Relaxed surfaces of ZrSc4N5 (Cmmm)

Miller indices refer to the conventional cell with roughly a = 4.5 Å, b = 22.6 Å, c = 4.5 Å. A slab's termination, or an adsorbate's site, needn't be the most stable one. Unless it was free, the lattice is the bulk crystal's, which may come from another functional.

A (010) slab (10 N, 8 Sc and 2 Zr atoms), relaxed in r2SCAN with the first 4 atoms held:
20
Lattice="4.5118 0 0 0 4.512 0 0 0 24.0208" pbc="T T F"
Sc 0 0 11.989
N 2.256 0 12.006
N 0 2.256 12.015
Sc 2.256 2.256 11.985
N 2.256 0 7.516
N 0 2.256 7.505
Zr 0 0 7.6
Sc 2.256 2.256 7.603
N 0 0 9.701
N 2.256 2.256 9.738
Sc 2.256 0 9.8
Sc 0 2.256 9.795
Zr 0 2.256 14.245
N 0 0 14.286
Sc 2.256 0 14.252
N 2.256 2.256 14.285
Sc 0 0 16.464
N 2.256 0 16.492
N 0 2.256 16.469
Sc 2.256 2.256 16.47

A (010) slab (10 N, 8 Sc and 2 Zr atoms), relaxed in r2SCAN:
20
Lattice="4.5118 0 0 0 4.512 0 0 0 24.0715" pbc="T T F"
N 0 0 7.559
Sc 2.256 0 7.57
Sc 0 2.256 7.568
N 2.256 2.256 7.55
N 2.256 0 9.75
Zr 0 0 9.788
N 0 2.256 9.75
Sc 2.256 2.256 9.779
N 0 0 12.036
Sc 2.256 0 12.036
Sc 0 2.256 12.036
N 2.256 2.256 12.036
Zr 0 0 14.283
N 2.256 0 14.322
N 0 2.256 14.321
Sc 2.256 2.256 14.293
N 0 0 16.512
Sc 2.256 0 16.501
Sc 0 2.256 16.503
N 2.256 2.256 16.521

A (001) slab (30 N, 24 Sc and 6 Zr atoms), relaxed in r2SCAN with the first 20 atoms held:
60
Lattice="4.512 0 0 -2.256 11.2815 0 0 0 26.2795" pbc="T T F"
N 0 0 12.012
Sc 2.256 0 12.012
Zr 0 2.263 12.012
N 2.256 2.261 12.012
N 0 4.506 12.012
Sc 2.256 4.532 12.012
Sc 0 6.75 12.012
N 2.256 6.775 12.012
N 0 9.021 12.012
Zr 2.256 9.018 12.012
Sc 0 0 14.268
N 2.256 0 14.268
N 0 2.263 14.268
Sc 2.256 2.264 14.268
Sc 0 4.536 14.268
N 2.256 4.515 14.268
Sc 2.256 6.746 14.268
N 0 6.767 14.268
Sc 0 9.017 14.268
N 2.256 9.018 14.268
N 0 0 7.504
N 2.256 2.26 7.512
N 0 4.494 7.521
N 2.256 6.787 7.521
N 0 9.022 7.512
Sc 2.256 0 7.591
Zr 0 2.271 7.596
Sc 2.256 4.534 7.584
Sc 0 6.748 7.584
Zr 2.256 9.01 7.596
N 2.256 0 9.732
N 0 2.264 9.698
N 2.256 4.515 9.731
N 0 6.766 9.731
N 2.256 9.018 9.698
Sc 0 0 9.783
Sc 2.256 2.264 9.781
Sc 0 4.539 9.778
Sc 2.256 6.742 9.778
Sc 0 9.018 9.781
Sc 2.256 0 16.52
Zr 0 2.26 16.51
N 0 4.509 16.549
Sc 2.256 4.531 16.517
Sc 0 6.75 16.517
N 2.256 6.772 16.549
Zr 2.256 9.021 16.51
N 0 0 16.553
N 2.256 2.262 16.551
N 0 9.02 16.551
Sc 0 0 18.728
N 2.256 0 18.749
N 0 2.257 18.716
Sc 2.256 2.264 18.729
Sc 0 4.536 18.718
N 2.256 4.512 18.743
Sc 2.256 6.746 18.718
N 0 6.769 18.743
Sc 0 9.017 18.729
N 2.256 9.025 18.716

A (110) slab (30 N, 24 Sc and 6 Zr atoms), relaxed in r2SCAN with the first 24 atoms held:
60
Lattice="4.5118 0 0 0 11.5048 0 0 0 27.8299" pbc="T T F"
Sc 0 11.062 11.481
N 2.256 11.062 11.481
N 0 1.774 11.924
Sc 2.256 1.778 11.925
Sc 0 4.001 12.37
N 2.256 3.985 12.366
N 0 6.201 12.81
Sc 2.256 6.172 12.804
Zr 0 8.401 13.25
N 2.256 8.401 13.25
N 0 10.62 13.693
Sc 2.256 10.62 13.693
Zr 0 1.334 14.137
N 2.256 1.334 14.137
N 0 3.534 14.577
Sc 2.256 3.563 14.583
Sc 0 5.734 15.017
N 2.256 5.751 15.02
N 0 7.961 15.462
Sc 2.256 7.958 15.462
Sc 0 10.178 15.905
N 2.256 10.178 15.905
N 0 0.89 16.349
Sc 2.256 0.893 16.349
Sc 2.256 2.96 7.528
N 0 2.876 7.551
N 2.256 4.927 7.996
Sc 0 4.961 8.053
N 0 7.118 8.42
Sc 2.256 7.082 8.489
Zr 0 9.25 8.937
N 2.256 9.276 8.852
N 0 11.443 9.298
Sc 2.256 11.405 9.374
Zr 0 2.154 9.557
N 2.256 2.186 9.552
N 0 4.434 10.144
Sc 2.256 4.448 10.208
Sc 0 6.605 10.641
N 2.256 6.638 10.589
N 0 8.846 10.995
Sc 2.256 8.825 11.086
Sc 0 3.147 16.744
N 2.256 3.107 16.788
N 0 5.311 17.241
Sc 2.256 5.297 17.195
Zr 0 7.517 17.625
N 2.256 7.503 17.677
N 0 9.756 18.263
Sc 2.256 9.785 18.285
N 2.256 0.529 18.522
Zr 0 0.559 18.455
Sc 2.256 2.715 18.902
N 0 2.652 18.953
Sc 0 4.84 19.355
N 2.256 4.834 19.39
N 0 7.022 19.81
Sc 2.256 6.998 19.805
Sc 0 9.018 20.311
N 2.256 9.046 20.312

A (010) slab (10 N, 8 Sc and 2 Zr atoms), relaxed in RPBE with the first 4 atoms held:
20
Lattice="4.5549 0 0 0 4.5553 0 0 0 24.1078" pbc="T T F"
N 0 0 12.046
Sc 2.277 0 12.078
Sc 0 2.278 12.074
N 2.277 2.278 12.059
N 2.277 2.278 7.52
N 0 0 7.551
Sc 2.277 0 7.558
Sc 0 2.278 7.564
Zr 0 0 9.796
N 2.277 0 9.757
N 0 2.278 9.756
Sc 2.277 2.278 9.789
Sc 0 0 14.291
Sc 2.277 2.278 14.286
N 2.277 0 14.35
N 0 2.278 14.391
Sc 2.277 0 16.502
Zr 0 2.278 16.503
N 0 0 16.615
N 2.277 2.278 16.603

A (010) slab with H added as an adsorbate (1 H, 20 N, 16 Sc and 4 Zr atoms), relaxed in RPBE with the first 24 atoms held:
41
Lattice="4.5549 4.5553 0 -4.5549 4.5553 0 0 0 24.1078" pbc="T T F"
N 0 0 6.243
N 0 4.555 6.243
N -2.277 2.278 6.255
N 2.277 2.278 6.255
Zr 0 2.278 6.355
Sc -2.277 4.555 6.355
Sc 2.277 4.555 6.355
Zr 0 6.833 6.355
N 0 2.278 8.467
N -2.277 4.555 8.507
N 2.277 4.555 8.507
N 0 6.833 8.467
Sc 0 0 8.567
Sc -2.277 2.278 8.571
Sc 2.277 2.278 8.571
Sc 0 4.555 8.567
N 0 0 10.812
N -2.277 2.278 10.799
Sc 0 2.278 10.784
N 2.277 2.278 10.799
Sc -2.277 4.555 10.78
N 0 4.555 10.812
Sc 2.277 4.555 10.78
Sc 0 6.833 10.784
Zr 0 0 13.048
Sc -2.277 2.278 13.013
Sc 2.277 2.278 12.999
Zr 0 4.555 13.048
N 0.011 2.278 13.11
N 2.277 4.544 13.11
N -2.277 4.567 13.11
N -0.011 6.833 13.11
N 0 0 15.336
N -2.277 2.278 15.342
Sc -0.062 2.278 15.262
Sc -2.277 4.491 15.266
N 0 4.556 15.336
Sc 2.277 4.62 15.266
Sc 0.062 6.833 15.262
N 2.277 2.278 15.508
H -2.277 6.831 16.548

A (010) slab with H added as an adsorbate (1 H, 20 N, 16 Sc and 4 Zr atoms), relaxed in RPBE with the first 24 atoms held:
41
Lattice="4.5549 4.5553 0 -4.5549 4.5553 0 0 0 24.1078" pbc="T T F"
N 0 0 6.301
N -2.277 2.278 6.27
Sc 0 2.278 6.314
N 2.277 2.278 6.27
Sc -2.277 4.555 6.308
N 0 4.555 6.301
Sc 2.277 4.555 6.308
Sc 0 6.833 6.314
Zr 0 0 8.546
Sc -2.277 2.278 8.539
N 0 2.278 8.506
Sc 2.277 2.278 8.539
N -2.277 4.555 8.507
Zr 0 4.555 8.546
N 2.277 4.555 8.507
N 0 6.833 8.506
N 0 0 10.796
N -2.277 2.278 10.809
Sc 0 2.278 10.824
N 2.277 2.278 10.809
Sc -2.277 4.555 10.828
N 0 4.555 10.796
Sc 2.277 4.555 10.828
Sc 0 6.833 10.824
Sc 0 0.037 13.066
Sc -2.24 2.278 13.06
N 0 2.278 13.074
Sc 2.24 2.278 13.06
Sc 0 4.518 13.066
N -2.278 4.555 13.103
N 2.277 4.556 13.103
N 0 6.833 13.139
Zr -0.001 6.833 15.238
Sc -2.278 4.556 15.28
N 0 4.565 15.327
Sc 2.278 4.555 15.28
N -2.265 6.833 15.324
N 2.267 6.833 15.326
N 0 9.099 15.326
Zr -0.001 2.279 15.53
H 0.007 2.27 17.462
